Trigonal MgNbI4 from first principles

MgNbI4 was modelled from MgVI4 (R-3m; itself a constructed crystal) by replacing V by Nb.

How was it computed?
Structure relaxed by r2SCAN+D3(BJ) in our DFT code. Relaxed separately: the hybrid HSE06+D3(BJ) (our DFT code) and rVV10 (our DFT code).

Computing times, on virtual CPUs of a shared AMD EPYC server
Method | k-points | One run
r2SCAN+D3(BJ) (our DFT code) | 10×10×10 | 1.7 min on 1 CPU
rVV10 (our DFT code) | 10×10×10 | 62 s on 1 CPU
SCAN+rVV10 (VASP) | 10×10×10 | not given
r2SCAN+rVV10 (VASP) | 10×10×10 | not given
HSE06+D3(BJ) (our DFT code) | 10×10×10 | 72 s on 16 CPUs
One run is the wall time to compute the 6-atom cell from scratch, at fixed geometry with those k-points, plus any analysis of its bands, orbitals and charges, which differs between methods.

A machine-learned potential finds that this structure, once disturbed, distorts and gains at least 107 meV per atom. The formation energy's elemental references include the I2 molecule. HSE06+D3(BJ) (our DFT code): In tests on layered crystals, this functional made a layer's own lattice about 1% too small, and put the layers about 3% too close. HSE06+D3(BJ) tends to make a metal's bands too wide and its moments too large, so a GGA is often nearer to measurement. The density of states is a broadened average over interpolated bands, and can be 20% or more from the value at the Fermi level itself. A review of the runs doubts the band gap and density of states from r2SCAN+D3(BJ) (our DFT code), SCAN+rVV10 (VASP), r2SCAN+rVV10 (VASP) and HSE06+D3(BJ) (our DFT code), as a missing or small moment may come from starting with too little spin, or none.

Where are the atoms?
data_MgNbI4
_symmetry_space_group_name_H-M 'R-3m'
_symmetry_Int_Tables_number 166
_cell_length_a 3.945
_cell_length_b 3.945
_cell_length_c 42.236
_cell_angle_alpha 90
_cell_angle_beta 90
_cell_angle_gamma 120
loop_
_atom_site_label
_atom_site_fract_x
_atom_site_fract_y
_atom_site_fract_z
Mg1 0 0 0
Nb1 0 0 0.5
I1 0 0 0.2084
I2 0 0 0.3744

What is known of its stability?
At 0 K, r2SCAN+D3(BJ) finds no imaginary vibration at the zone centre.

What does the calculation predict?
Property | Method and value
Formation energy (eV/atom) | r2SCAN+D3(BJ) gives −0.928, HSE06+D3(BJ) gives −0.977, rVV10 gives −0.900
Volume per atom (Å³) | r2SCAN+D3(BJ) gives 31.63, HSE06+D3(BJ) gives 29.03, rVV10 gives 32.25
Bulk modulus (GPa) | rVV10 gives 24
Density of states at E_F (states/eV per atom) | r2SCAN+D3(BJ) gives 0.45, HSE06+D3(BJ) gives 0.33, rVV10 gives 0.51

It has no band gap in r2SCAN+D3(BJ), and the states at the Fermi level are mainly Nb d. It has none in HSE06+D3(BJ) either. PBEsol+DMFT in the program w2dynamics has no result, as its moments came out too far above those with which the cell was relaxed.